Relaxed crystal structures

CrSiO3 (Pmma), relaxed in r2SCAN+U:
{"group": "Pmma", "cell": {"a": 9.318, "b": 2.863, "c": 4.651}, "sites": [["Cr", "2a", 0, 0, 0], ["Si", "2f", 0.25, 0.5, 0.3984], ["O", "2e", 0.25, 0, 0.5838], ["O", "4j", 0.1057, 0.5, 0.207]]}
